Relaxed structures from a DFT study of an O vacancy in amorphous In-Ga-Zn oxide (In:Ga:Zn = 1:2:1)

They can include metastable forms and reference structures, such as a clean host or a free molecule. Learned potentials proposed many of the starting structures, and made any amorphous part.

A periodic cell (Ga36In18O98Zn18, charge +2), relaxed in r2SCAN:
170
Lattice="12.8631 0 0 0 12.8631 0 0 0 12.8631" pbc="T T T"
O 5.203 12.328 0.107
In 4.069 1.208 0.167
O 9.893 5.055 0.298
Ga 1.947 5.976 0.342
Zn 0.367 1.914 0.447
In 3.119 9.648 0.402
O 7.128 9.822 0.399
O 12.453 9.84 0.429
O 3.597 5.13 0.507
O 11.957 7.18 0.531
O 2.001 7.814 0.533
O 6.789 4.985 0.561
Ga 10.024 3.187 0.729
O 8.309 7.327 0.677
O 2.244 2.23 0.804
O 11.877 3.265 1.064
Ga 6.672 3.2 1.241
O 4.845 2.797 1.293
In 6.263 8.222 1.295
Ga 0.395 8.437 1.256
O 0.087 12.717 1.406
O 8.481 2.699 1.604
Ga 3.074 3.679 1.629
In 10.229 6.921 1.732
O 9.828 11.923 1.745
O 1.435 4.893 1.789
Ga 4.983 11.598 1.776
O 4.698 9.74 1.907
O 1.917 10.32 2.035
O 3.436 12.767 1.955
Ga 1.691 12.099 2.303
Ga 12.644 4.361 2.406
Ga 11.49 12.286 2.511
O 10.297 8.721 2.808
O 6.207 12.253 2.9
O 11.546 5.694 3.049
O 6.099 7.222 3.054
O 0.369 8.284 3.053
In 8.193 11.697 3.166
O 6.644 3.687 3.28
O 8.913 6.312 3.255
Zn 3.04 1.309 3.442
Zn 7.079 5.602 3.402
O 3.24 3.299 3.476
Zn 8.365 2.448 3.56
Zn 2.028 9.249 3.717
O 1.461 0.284 3.757
O 0.14 3.233 3.8
Zn 8.683 8.3 3.776
Ga 11.756 9.242 3.753
O 7.296 9.716 3.77
O 12.03 11.062 3.799
O 11.133 0.635 3.89
O 10.026 3.365 4.022
O 3.395 7.977 4.124
In 5.232 8.952 4.099
O 8.201 0.695 4.218
Ga 9.929 5.185 4.384
Ga 11.519 2.362 4.459
In 5.086 3.294 4.624
Zn 12.699 6.559 4.611
Zn 5.335 12.303 4.646
Zn 1.778 3.942 4.686
O 9.403 11.002 4.822
O 4.401 1.17 4.878
O 4.25 10.707 4.874
O 1.553 5.806 5.097
Zn 0.773 12.17 5.187
O 12.11 8.332 5.329
O 1.585 10.302 5.305
Ga 10.679 12.211 5.267
O 8.214 5.147 5.377
O 4.49 5.346 5.449
Ga 3.151 6.677 5.36
O 11.133 5.643 5.697
O 8.984 8.246 5.781
In 7.812 10.046 5.889
O 6.212 8.308 5.998
O 6.726 11.926 5.98
Ga 7.958 0.601 6.063
O 2.078 2.651 6.168
O 11.839 2.271 6.257
O 7.202 2.351 6.282
Ga 3.081 10.862 6.385
O 12.142 12.203 6.444
Ga 3.402 1.369 6.497
In 7.617 6.782 6.501
O 9.75 0.388 6.588
Zn 10.703 7.959 6.626
Zn 0.309 9.643 6.568
O 2.321 12.644 6.594
O 4.697 3.018 6.732
Zn 8.164 3.898 6.879
O 3.401 7.615 7.033
Ga 0.578 2.712 7.17
Ga 4.753 4.825 7.217
Ga 11.146 4.988 7.421
Ga 11.427 0.862 7.464
O 6.529 5.205 7.633
O 4.493 10.667 7.645
Ga 6.029 1.936 7.739
In 5.158 8.731 7.725
O 11.734 9.31 7.726
O 4.566 0.68 7.868
O 12.78 4.257 7.855
O 7.206 10.144 7.936
O 1.689 10.442 7.91
Ga 6.068 11.759 7.92
O 7.244 0.428 7.972
O 9.672 4.053 8.046
O 0.393 1.214 8.217
O 10.985 6.702 8.172
Ga 1.162 12.338 8.197
O 8.267 7.067 8.443
O 3.697 5.288 8.626
Ga 2.796 6.916 8.65
Zn 8.897 0.347 8.977
O 1.062 6.55 8.958
Zn 12.477 7.76 9.019
O 9.647 11.437 9.033
O 10.642 1.336 9.11
Ga 11.333 10.459 9.12
O 5.712 2.884 9.254
Ga 8.473 10.042 9.296
O 12.521 11.867 9.308
O 5.575 7.616 9.415
In 6.883 5.984 9.62
Ga 9.726 7.193 9.563
O 2.405 12.467 9.619
Ga 4.17 0.165 9.691
O 2.125 3.154 9.707
O 9.983 9.042 9.71
In 0.729 4.642 9.773
O 5.654 11.983 9.818
Zn 3.959 3.658 9.869
O 3.074 8.292 9.925
In 9.887 3.18 9.997
In 1.908 10.103 9.979
O 8.165 1.835 10.161
O 12.724 9.348 10.229
Zn 11.694 0.463 10.464
Zn 1.816 1.447 10.51
O 11.683 4.045 10.569
Ga 6.763 3.145 10.728
O 7.381 9.667 10.682
O 8.131 4.49 10.78
O 11.124 6.934 10.801
O 5.433 4.717 10.917
Ga 4.711 8.261 10.887
O 3.844 1.458 10.983
O 8.29 7.047 11.05
O 0.375 0.895 11.647
O 4.528 9.841 11.722
In 6.294 11.143 11.695
O 0.962 5.405 11.792
In 11.458 8.754 11.791
O 11.092 11.966 11.776
O 1.98 10.811 11.924
Ga 8.311 1.247 11.961
O 9.932 2.138 12.1
In 11.76 5.428 12.101
Ga 8.191 8.714 12.115
O 8.18 12.314 12.148
O 6.776 2.248 12.378
Ga 8.271 5.716 12.418
O 5.278 7.29 12.414
In 0.18 11.665 12.38
O 9.74 9.606 12.508
Ga 5.19 5.454 12.575
Ga 9.675 11.421 12.793

A periodic cell (Ga36In18O98Zn18, charge +2), relaxed in HSE06:
170
Lattice="12.8631 0 0 0 12.8631 0 0 0 12.8631" pbc="T T T"
O 5.221 12.326 0.111
In 4.082 1.196 0.172
O 9.895 5.056 0.284
Ga 1.935 5.963 0.34
In 3.102 9.638 0.395
O 7.11 9.801 0.383
O 12.462 9.829 0.42
Zn 0.366 1.901 0.456
O 6.778 4.992 0.546
O 3.585 5.115 0.488
O 11.927 7.188 0.53
O 1.991 7.801 0.534
Ga 10.019 3.192 0.72
O 8.316 7.323 0.673
O 2.252 2.209 0.804
O 11.86 3.231 1.091
Ga 6.671 3.21 1.225
Ga 0.382 8.419 1.248
O 4.851 2.792 1.279
In 6.236 8.219 1.27
O 0.089 12.695 1.418
O 8.474 2.732 1.608
Ga 3.069 3.667 1.613
In 10.217 6.914 1.742
O 1.424 4.872 1.775
Ga 4.992 11.587 1.77
O 9.821 11.919 1.754
O 4.691 9.737 1.89
O 3.445 12.756 1.945
O 1.931 10.324 2.026
Ga 1.701 12.095 2.301
Ga 12.633 4.35 2.402
Ga 11.485 12.28 2.519
O 10.308 8.702 2.819
O 6.216 12.231 2.895
O 11.541 5.686 3.043
O 6.098 7.243 3.032
O 0.376 8.296 3.042
In 8.196 11.715 3.185
O 6.62 3.703 3.288
O 8.913 6.31 3.267
Zn 3.052 1.297 3.432
Zn 7.074 5.617 3.384
O 3.237 3.294 3.459
Zn 8.355 2.459 3.559
Zn 2.04 9.247 3.707
O 1.474 0.271 3.754
O 0.125 3.237 3.807
Zn 8.694 8.312 3.79
Ga 11.767 9.235 3.751
O 7.3 9.723 3.794
O 12.014 11.055 3.802
O 11.132 0.633 3.893
O 10.016 3.367 4.048
O 3.413 7.986 4.142
In 5.247 8.954 4.1
O 8.188 0.708 4.226
Ga 9.922 5.185 4.4
Ga 11.51 2.363 4.463
In 5.058 3.309 4.609
Zn 12.693 6.544 4.62
Zn 5.353 12.307 4.644
Zn 1.775 3.934 4.678
O 9.39 11.024 4.831
O 4.402 1.178 4.873
O 4.269 10.707 4.868
O 1.559 5.804 5.081
Zn 0.783 12.166 5.19
O 12.121 8.328 5.324
O 1.602 10.302 5.305
Ga 10.678 12.218 5.271
O 8.224 5.171 5.402
O 4.477 5.34 5.445
Ga 3.15 6.675 5.355
O 11.138 5.632 5.702
O 8.983 8.262 5.798
In 7.812 10.055 5.892
O 6.21 8.3 6.009
O 6.736 11.934 5.986
Ga 7.963 0.603 6.073
O 2.088 2.66 6.181
O 7.236 2.343 6.336
O 11.846 2.26 6.255
Ga 3.097 10.872 6.371
O 12.141 12.208 6.435
Ga 3.411 1.373 6.493
In 7.624 6.798 6.513
O 9.752 0.384 6.601
Zn 10.714 7.97 6.627
Zn 0.334 9.629 6.568
O 2.334 12.643 6.593
O 4.724 3.021 6.711
Zn 8.168 3.916 6.894
O 3.386 7.599 7.038
Ga 0.576 2.708 7.163
Ga 4.764 4.822 7.208
Ga 11.153 4.991 7.43
Ga 11.441 0.857 7.467
O 6.522 5.228 7.638
O 4.511 10.652 7.622
In 5.13 8.713 7.709
O 11.758 9.3 7.726
Ga 6.033 1.928 7.75
O 4.556 0.699 7.876
O 12.78 4.244 7.867
O 7.233 10.153 7.929
O 1.704 10.447 7.915
Ga 6.083 11.739 7.928
O 7.233 0.41 7.992
O 9.689 4.051 8.054
O 0.404 1.209 8.202
O 10.976 6.701 8.174
Ga 1.179 12.338 8.199
O 8.265 7.05 8.448
O 3.699 5.286 8.608
Ga 2.782 6.9 8.652
Zn 8.914 0.357 8.953
O 1.057 6.53 8.981
Zn 12.465 7.742 9.044
O 9.667 11.444 9.044
O 10.66 1.338 9.112
Ga 11.341 10.454 9.103
O 5.71 2.886 9.258
Ga 8.482 10.064 9.299
O 12.527 11.86 9.29
O 5.571 7.64 9.412
In 6.872 6.003 9.62
Ga 9.716 7.206 9.558
O 2.407 12.465 9.62
Ga 4.168 0.154 9.687
O 9.979 9.048 9.684
O 2.126 3.168 9.775
In 0.717 4.626 9.789
O 5.636 11.957 9.814
Zn 3.962 3.677 9.861
O 3.06 8.286 9.919
In 9.893 3.179 9.991
In 1.883 10.088 9.973
O 8.175 1.854 10.148
O 12.709 9.35 10.231
Zn 11.706 0.437 10.461
Zn 1.838 1.437 10.538
O 11.663 4.073 10.57
Ga 6.774 3.165 10.716
O 7.398 9.693 10.684
O 8.128 4.51 10.77
O 11.115 6.968 10.797
O 5.439 4.739 10.904
Ga 4.691 8.263 10.881
O 3.851 1.421 11
O 8.281 7.06 11.049
O 0.381 0.878 11.658
O 4.518 9.831 11.732
In 6.285 11.135 11.692
O 0.93 5.411 11.801
In 11.446 8.777 11.793
O 11.103 11.968 11.8
Ga 8.306 1.253 11.941
O 1.959 10.783 11.911
O 9.917 2.147 12.096
In 11.738 5.464 12.081
Ga 8.191 8.718 12.114
O 8.179 12.326 12.148
O 6.789 2.269 12.363
Ga 8.269 5.724 12.411
O 5.252 7.288 12.408
In 0.183 11.659 12.396
O 9.733 9.623 12.496
Ga 5.179 5.455 12.564
Ga 9.67 11.436 12.795

A periodic cell (Ga36In18O98Zn18, charge +2), relaxed in r2SCAN:
170
Lattice="12.8631 0 0 0 12.8631 0 0 0 12.8631" pbc="T T T"
In 4.037 1.231 0.147
O 5.18 12.355 0.106
O 9.894 5.099 0.297
Ga 1.981 6.026 0.322
O 12.472 9.849 0.333
Zn 0.36 1.968 0.437
In 3.077 9.716 0.371
O 7.164 9.883 0.419
O 3.621 5.172 0.483
O 11.925 7.236 0.495
O 1.989 7.862 0.528
O 6.821 5.011 0.57
Ga 10.061 3.235 0.728
O 8.313 7.368 0.673
O 2.229 2.272 0.806
O 11.927 3.415 0.993
O 4.832 2.825 1.232
Ga 0.367 8.464 1.236
Ga 6.685 3.223 1.318
In 6.214 8.298 1.253
O 0.065 12.719 1.412
O 8.544 2.704 1.63
Ga 3.096 3.718 1.611
In 10.23 6.962 1.746
O 1.484 4.974 1.781
Ga 4.99 11.644 1.787
O 9.818 11.83 1.797
O 4.666 9.785 1.893
O 1.891 10.381 2.004
O 3.435 12.808 1.961
Ga 1.677 12.167 2.279
Ga 12.69 4.463 2.388
Ga 11.437 12.393 2.588
O 10.3 8.752 2.859
O 6.253 12.248 2.893
O 11.58 5.784 3.025
O 6.054 7.283 2.998
O 0.331 8.373 3.042
O 6.516 3.819 3.181
Zn 7.035 5.653 3.242
O 8.883 6.339 3.243
In 8.236 11.615 3.236
O 10.981 1.107 3.331
Zn 3.03 1.362 3.432
Zn 8.99 2.018 3.389
O 3.256 3.341 3.459
O 1.42 0.377 3.719
Zn 2.024 9.294 3.674
O 0.237 3.355 3.78
Zn 8.666 8.3 3.791
Ga 11.754 9.332 3.775
O 7.282 9.712 3.775
O 11.98 11.174 3.905
O 10.097 3.453 4.075
O 3.362 8.014 4.134
In 5.196 8.983 4.064
O 8.232 0.583 4.285
Ga 11.635 2.449 4.38
Ga 9.841 5.22 4.423
In 5.106 3.327 4.585
Zn 12.668 6.591 4.608
Zn 5.375 12.351 4.626
Zn 1.85 4.024 4.693
O 4.252 10.761 4.821
O 4.403 1.194 4.851
O 9.393 10.865 4.975
O 1.523 5.868 5.123
Zn 0.721 12.186 5.083
O 1.56 10.352 5.245
O 8.179 5.139 5.392
Ga 3.128 6.72 5.38
O 12.138 8.402 5.385
O 4.434 5.361 5.464
O 11.089 5.753 5.679
O 8.903 8.188 5.782
In 7.705 9.979 5.918
O 6.141 8.306 5.993
O 6.706 11.912 6.004
Ga 8.014 0.533 6.122
Ga 10.689 11.505 6.061
O 11.869 2.324 6.193
O 2.123 2.712 6.182
Ga 3.054 10.921 6.295
O 7.326 2.292 6.388
Ga 3.418 1.381 6.479
In 7.53 6.748 6.495
O 12.302 12.378 6.522
Zn 10.634 8.069 6.6
Zn 0.271 9.633 6.564
O 2.304 12.678 6.556
O 4.776 3.008 6.699
O 9.783 0.178 6.763
Zn 8.225 3.89 6.871
O 3.362 7.633 7.053
Ga 0.602 2.77 7.151
Ga 4.744 4.806 7.208
O 11.182 10.044 7.217
Ga 11.405 1.008 7.441
Ga 11.173 5.096 7.395
O 6.506 5.193 7.646
O 4.405 10.684 7.61
In 5.093 8.758 7.727
Ga 6.064 1.921 7.765
O 12.774 4.305 7.846
O 1.522 10.423 7.828
O 4.564 0.683 7.86
Ga 6.011 11.761 7.92
O 7.224 0.376 8.027
O 7.127 10.122 7.964
O 9.718 4.158 8.054
O 11.057 6.866 8.12
Ga 1.013 12.371 8.073
O 0.38 1.313 8.255
O 8.276 6.999 8.419
O 3.719 5.277 8.635
Ga 2.841 6.911 8.683
Zn 8.871 0.395 9.039
O 1.135 6.466 9.01
O 10.623 1.419 9.102
Ga 11.214 10.533 9.057
O 5.712 2.853 9.288
Zn 12.513 7.526 9.267
Ga 8.395 10.058 9.326
O 9.537 11.492 9.254
O 12.446 11.899 9.316
O 5.542 7.616 9.399
Ga 9.707 7.215 9.531
O 9.953 9.059 9.541
O 2.327 12.418 9.501
In 6.867 5.99 9.62
Ga 4.097 0.116 9.654
O 2.156 3.128 9.687
In 0.746 4.571 9.8
O 5.574 11.925 9.813
Zn 3.977 3.644 9.864
O 3.068 8.363 9.896
In 1.84 10.162 9.886
In 9.882 3.245 9.999
O 12.613 9.329 9.981
O 8.169 1.881 10.192
Zn 1.762 1.404 10.424
Zn 11.635 0.502 10.474
O 11.685 4.093 10.576
O 7.311 9.637 10.702
Ga 6.767 3.166 10.759
O 8.136 4.524 10.782
O 11.148 6.949 10.758
O 5.448 4.723 10.921
Ga 4.715 8.31 10.875
O 3.769 1.38 10.962
O 8.331 7.081 11.034
O 0.351 0.942 11.635
In 11.457 8.803 11.725
In 6.294 11.184 11.708
O 0.973 5.449 11.786
O 4.543 9.857 11.764
O 1.918 10.81 11.846
O 11.068 12.049 11.833
Ga 8.337 1.292 12
O 9.965 2.182 12.1
In 11.781 5.436 12.139
Ga 8.182 8.731 12.128
O 8.168 12.36 12.183
O 6.819 2.298 12.426
Ga 8.281 5.752 12.414
O 5.319 7.309 12.374
O 9.737 9.653 12.398
In 0.163 11.734 12.389
Ga 5.227 5.471 12.579
Ga 9.655 11.448 12.822

A periodic cell (Ga36In18O98Zn18, charge +2), relaxed in HSE06:
170
Lattice="12.8631 0 0 0 12.8631 0 0 0 12.8631" pbc="T T T"
In 4.043 1.227 0.136
O 5.198 12.363 0.104
O 9.891 5.103 0.292
Ga 1.973 6.02 0.326
O 12.484 9.83 0.302
Zn 0.368 2.035 0.379
In 3.043 9.718 0.358
O 7.158 9.879 0.409
O 3.614 5.168 0.471
O 11.889 7.245 0.494
O 1.974 7.856 0.537
O 6.815 5.028 0.581
Ga 10.053 3.247 0.725
O 8.328 7.367 0.671
O 2.236 2.271 0.784
O 11.915 3.412 1.006
O 4.833 2.817 1.212
In 6.148 8.335 1.205
Ga 0.342 8.447 1.225
Ga 6.682 3.221 1.31
O 0.042 12.646 1.46
O 8.539 2.712 1.633
Ga 3.095 3.711 1.596
O 1.482 4.956 1.772
In 10.218 6.95 1.766
Ga 4.987 11.646 1.774
O 9.806 11.813 1.818
O 4.644 9.799 1.873
O 3.437 12.814 1.938
O 1.91 10.396 1.998
Ga 1.685 12.172 2.28
Ga 12.685 4.462 2.389
Ga 11.419 12.372 2.626
O 6.017 7.31 2.93
O 10.3 8.731 2.876
O 6.249 12.223 2.89
O 11.593 5.793 3.014
O 0.33 8.421 3.025
Zn 7.011 5.685 3.079
O 6.485 3.848 3.162
O 8.868 6.323 3.26
In 8.219 11.614 3.255
O 10.982 1.084 3.379
Zn 3.06 1.354 3.419
Zn 9.001 2.005 3.386
O 3.258 3.34 3.442
O 1.441 0.38 3.714
Zn 2.035 9.299 3.663
O 0.227 3.359 3.783
Zn 8.663 8.302 3.805
Ga 11.749 9.308 3.795
O 7.267 9.702 3.793
O 11.882 11.164 4.011
O 10.104 3.451 4.056
In 5.203 8.982 4.058
O 3.373 8.025 4.157
O 8.205 0.588 4.286
Ga 11.632 2.454 4.391
Ga 9.812 5.201 4.451
In 5.089 3.36 4.571
Zn 12.653 6.548 4.642
Zn 5.392 12.356 4.63
Zn 1.85 4.008 4.69
O 4.415 1.208 4.846
O 4.27 10.757 4.818
O 9.341 10.882 4.985
O 1.533 5.859 5.112
Zn 0.782 12.226 5.117
O 1.574 10.369 5.237
Ga 3.126 6.716 5.381
O 12.149 8.374 5.389
O 8.214 5.131 5.462
O 4.422 5.353 5.468
O 11.1 5.699 5.68
O 8.898 8.191 5.796
In 7.695 9.975 5.925
O 6.144 8.289 5.998
Ga 10.738 11.514 5.955
O 6.711 11.914 6.018
Ga 8.037 0.516 6.129
O 11.882 2.32 6.201
O 2.134 2.715 6.203
Ga 3.074 10.924 6.285
Ga 3.442 1.393 6.475
O 7.377 2.268 6.454
In 7.539 6.746 6.505
Zn 0.283 9.647 6.542
O 12.334 12.389 6.527
Zn 10.634 8.1 6.613
O 2.335 12.68 6.557
O 9.817 0.165 6.723
O 4.814 3.011 6.68
Zn 8.243 3.883 6.92
O 3.354 7.617 7.06
Ga 0.605 2.767 7.16
Ga 4.754 4.802 7.207
O 11.201 10.067 7.168
Ga 11.413 0.993 7.437
Ga 11.182 5.09 7.409
O 4.423 10.666 7.592
O 6.494 5.219 7.662
In 5.08 8.74 7.709
Ga 6.081 1.904 7.782
O 1.53 10.427 7.825
O 4.565 0.699 7.868
O 12.783 4.298 7.867
Ga 6.026 11.736 7.927
O 7.141 10.115 7.962
O 7.226 0.348 8.051
O 9.744 4.154 8.093
O 11.054 6.864 8.113
Ga 1.02 12.369 8.067
O 0.396 1.311 8.259
O 8.274 6.977 8.425
O 3.719 5.274 8.626
Ga 2.832 6.902 8.688
Zn 8.883 0.398 9.037
O 1.136 6.453 9.044
Ga 11.211 10.538 9.008
O 10.635 1.41 9.1
O 5.719 2.855 9.294
Zn 12.506 7.512 9.267
Ga 8.401 10.071 9.326
O 9.551 11.493 9.259
O 12.453 11.883 9.301
O 5.533 7.638 9.397
Ga 9.7 7.224 9.521
O 9.95 9.061 9.484
O 2.328 12.408 9.494
Ga 4.096 0.097 9.645
In 6.857 6.013 9.625
O 2.156 3.144 9.764
In 0.739 4.564 9.824
O 5.558 11.896 9.81
Zn 3.983 3.658 9.86
O 3.047 8.366 9.894
In 1.802 10.161 9.878
In 9.899 3.236 10.012
O 12.597 9.324 9.962
O 8.184 1.897 10.191
Zn 1.775 1.384 10.427
Zn 11.648 0.468 10.465
O 11.68 4.107 10.596
O 7.331 9.662 10.709
Ga 6.782 3.187 10.752
O 8.136 4.545 10.785
O 11.131 6.972 10.755
O 5.46 4.74 10.919
Ga 4.686 8.317 10.866
O 3.772 1.34 10.964
O 8.321 7.097 11.034
O 0.357 0.927 11.646
In 11.448 8.822 11.708
In 6.29 11.182 11.706
O 0.943 5.458 11.805
O 4.537 9.844 11.788
O 1.89 10.804 11.831
O 11.074 12.063 11.863
Ga 8.335 1.303 11.995
O 9.954 2.196 12.103
In 11.758 5.471 12.13
Ga 8.188 8.737 12.135
O 8.17 12.375 12.19
O 6.831 2.322 12.416
Ga 8.282 5.766 12.409
O 5.292 7.306 12.358
O 9.736 9.673 12.374
In 0.156 11.735 12.422
Ga 5.222 5.474 12.575
Ga 9.652 11.461 12.831

A periodic cell (Ga36In18O98Zn18, charge +2), relaxed in r2SCAN:
170
Lattice="12.8631 0 0 0 12.8631 0 0 0 12.8631" pbc="T T T"
In 4.045 1.232 0.142
O 5.207 12.373 0.115
O 9.907 5.11 0.249
Ga 1.98 6.028 0.312
Zn 0.373 1.951 0.441
In 3.095 9.713 0.389
O 7.15 9.878 0.421
O 12.472 9.855 0.362
O 6.83 5.022 0.528
O 3.62 5.176 0.472
O 11.954 7.223 0.503
O 1.997 7.863 0.532
Ga 10.081 3.245 0.677
O 8.315 7.375 0.66
O 2.243 2.274 0.797
O 11.946 3.428 0.96
O 4.853 2.839 1.202
Ga 0.383 8.469 1.247
Ga 6.706 3.258 1.31
In 6.241 8.276 1.276
O 0.084 12.756 1.397
Ga 3.114 3.718 1.596
O 8.596 2.82 1.679
In 10.227 6.99 1.701
O 1.484 4.985 1.78
Ga 5.011 11.645 1.788
O 9.83 11.865 1.789
O 4.681 9.785 1.899
O 1.882 10.373 2.012
O 3.44 12.798 1.958
Ga 1.678 12.163 2.283
Ga 12.699 4.453 2.369
Ga 11.444 12.457 2.568
O 10.306 8.767 2.843
O 6.278 12.247 2.893
O 11.505 5.709 3.018
O 6.074 7.271 3.028
O 0.318 8.353 3.055
O 11.001 1.229 3.231
O 6.503 3.823 3.17
O 8.907 6.351 3.195
In 8.259 11.583 3.229
Zn 3.039 1.354 3.429
Zn 9.019 2.017 3.37
O 3.242 3.332 3.441
Zn 7.069 5.644 3.369
O 1.423 0.381 3.72
Zn 2.019 9.3 3.685
O 0.193 3.395 3.811
Zn 8.686 8.285 3.794
Ga 11.748 9.383 3.757
O 7.308 9.703 3.764
O 12.025 11.217 3.836
O 3.362 8.024 4.128
In 5.207 8.977 4.07
O 8.332 0.54 4.268
Ga 11.622 2.458 4.433
Ga 9.914 5.266 4.353
O 9.977 3.397 4.476
In 5.091 3.338 4.571
Zn 12.674 6.658 4.572
Zn 5.388 12.347 4.619
Zn 1.853 4.04 4.689
O 4.421 1.194 4.839
O 4.261 10.762 4.809
O 9.437 10.828 4.993
O 1.497 5.889 5.092
Zn 0.727 12.184 5.083
O 8.156 5.169 5.29
O 1.568 10.353 5.26
O 4.346 5.328 5.432
Ga 3.103 6.733 5.368
O 12.128 8.462 5.372
O 11.1 5.833 5.663
O 8.905 8.153 5.782
In 7.721 9.948 5.917
O 6.161 8.311 5.984
O 6.73 11.891 5.984
Ga 8.033 0.491 6.095
Ga 10.678 11.477 6.135
O 11.95 2.254 6.207
O 2.169 2.715 6.17
O 7.383 2.262 6.317
Ga 3.076 10.92 6.29
Zn 8.675 3.641 6.385
Ga 3.454 1.377 6.475
In 7.545 6.696 6.512
O 12.317 12.334 6.532
Zn 10.643 8.046 6.587
Zn 0.27 9.655 6.584
O 2.33 12.675 6.56
O 4.826 3.026 6.684
O 9.802 0.175 6.785
O 3.366 7.628 7.051
Ga 0.662 2.754 7.161
Ga 4.676 4.829 7.191
O 11.187 10.023 7.268
Ga 11.246 5.127 7.367
Ga 11.462 0.972 7.469
O 6.344 5.39 7.646
O 4.431 10.678 7.6
Ga 6.128 1.969 7.729
In 5.112 8.741 7.716
O 4.605 0.705 7.849
O 12.849 4.323 7.79
O 9.808 4.088 7.891
O 1.539 10.42 7.85
Ga 6.03 11.766 7.912
O 7.242 0.387 7.997
O 7.156 10.132 7.962
O 11.086 6.87 8.129
Ga 1.055 12.357 8.088
O 0.432 1.301 8.266
O 8.326 6.947 8.418
O 3.632 5.25 8.63
Ga 2.832 6.921 8.686
Zn 8.895 0.402 9
O 1.121 6.497 9.012
O 10.654 1.422 9.1
Ga 11.235 10.542 9.097
O 5.746 2.873 9.265
Zn 12.514 7.564 9.288
Ga 8.412 10.076 9.329
O 9.558 11.504 9.262
O 12.458 11.923 9.314
O 5.557 7.659 9.421
Ga 9.719 7.223 9.541
O 2.369 12.413 9.514
Ga 4.134 0.144 9.641
In 6.856 6.004 9.598
O 9.959 9.067 9.575
O 2.159 3.115 9.674
In 0.775 4.585 9.768
O 5.601 11.942 9.806
In 9.883 3.275 9.9
Zn 3.991 3.629 9.852
O 3.063 8.354 9.916
In 1.874 10.165 9.908
O 12.626 9.357 10.02
O 8.194 1.894 10.156
Zn 1.774 1.396 10.416
Zn 11.64 0.519 10.495
O 11.677 4.135 10.499
Ga 6.792 3.185 10.743
O 8.161 4.538 10.73
O 7.327 9.663 10.704
O 11.151 6.972 10.774
O 5.453 4.73 10.906
Ga 4.714 8.326 10.888
O 3.801 1.406 10.952
O 8.32 7.097 11.028
O 0.366 0.937 11.632
In 11.458 8.817 11.749
In 6.297 11.192 11.707
O 0.983 5.439 11.772
O 4.532 9.885 11.753
O 11.081 12.029 11.823
Ga 8.368 1.29 11.949
O 1.928 10.811 11.869
O 9.996 2.167 12.078
In 11.793 5.433 12.108
Ga 8.178 8.744 12.124
O 8.181 12.364 12.166
O 6.887 2.328 12.422
Ga 8.287 5.76 12.386
O 5.303 7.323 12.391
O 9.736 9.652 12.435
In 0.173 11.731 12.392
Ga 5.225 5.481 12.562
Ga 9.663 11.455 12.821
